Relaxed structures from a DFT study of the gas-phase reaction Ru(C2H5)Cp(CO)2 + Si(O)(OSiH3)3 → Ru(CH3CH)Cp(CO)2 + Si(OH)(OSiH3)3; second reactant: a molecular model of a non-bridging oxygen, surface modeled: silica

They can include metastable forms and fragments. Learned potentials proposed many of the starting structures.

The products' complex (9 C, 19 H, 6 O, 1 Ru and 4 Si atoms, doublet), relaxed in ωB97X-D3(BJ):
39
pbc="F F F"
Ru -1.283 2.004 -0.129
C 0.313 1.796 1.152
H 0.061 1.873 2.222
H 0.211 -0.135 1.221
C 1.752 2.097 0.85
H 2.047 1.792 -0.167
H 1.963 3.183 0.929
H 2.432 1.599 1.564
C -2.533 0.8 1.322
H -2.09 0.328 2.197
C -3.044 2.129 1.251
H -3.124 2.833 2.077
C -3.512 2.34 -0.096
H -3.978 3.25 -0.474
C -3.258 1.164 -0.841
H -3.494 1.005 -1.893
C -2.634 0.206 0.037
H -2.31 -0.799 -0.228
C -0.212 1.485 -1.575
O 0.399 1.156 -2.485
C -0.728 3.782 -0.282
O -0.399 4.876 -0.355
O 0.241 -1.121 1.253
Si 0.78 -1.862 -0.085
O 1.233 -3.359 0.353
Si 1.434 -4.104 1.806
H 1.964 -5.464 1.539
H 0.14 -4.209 2.525
H 2.405 -3.352 2.642
O -0.385 -1.956 -1.212
Si -0.558 -2.119 -2.835
H -1.603 -1.161 -3.28
H 0.716 -1.84 -3.539
H -1.009 -3.499 -3.143
O 2.034 -1.076 -0.758
Si 3.642 -0.943 -0.456
H 3.886 -0.854 1.008
H 4.14 0.285 -1.121
H 4.359 -2.126 -0.995

The reactants' complex (9 C, 19 H, 6 O, 1 Ru and 4 Si atoms, doublet), relaxed in ωB97X-D3(BJ):
39
pbc="F F F"
Ru -0.964 -0.671 -1.396
C 0.675 -0.451 -2.716
H 1.48 -0.824 -2.07
H 0.569 -1.139 -3.571
C 0.976 0.962 -3.189
H 0.168 1.378 -3.813
H 1.131 1.637 -2.334
H 1.899 0.985 -3.794
C -2.048 -1.893 0.469
H -2.483 -1.371 1.321
C -2.687 -2.137 -0.774
H -3.716 -1.889 -1.032
C -1.747 -2.836 -1.615
H -1.942 -3.22 -2.616
C -0.536 -2.972 -0.889
H 0.372 -3.454 -1.25
C -0.759 -2.493 0.437
H -0.021 -2.456 1.235
C -1.863 -0.54 -3.029
O -2.356 -0.412 -4.051
C -1.346 1.155 -1.124
O -1.589 2.253 -0.953
O 0.587 -0.17 -0.017
Si 0.561 0.377 1.463
O -0.923 0.945 1.893
Si -1.348 2.278 2.75
H -0.718 2.268 4.096
H -2.826 2.261 2.901
H -0.948 3.517 2.035
O 0.98 -0.749 2.583
Si 2.115 -0.721 3.767
H 2.051 -2.024 4.477
H 3.476 -0.546 3.198
H 1.848 0.375 4.734
O 1.62 1.621 1.681
Si 2.398 2.521 0.55
H 3.338 1.693 -0.247
H 3.156 3.581 1.26
H 1.42 3.162 -0.37
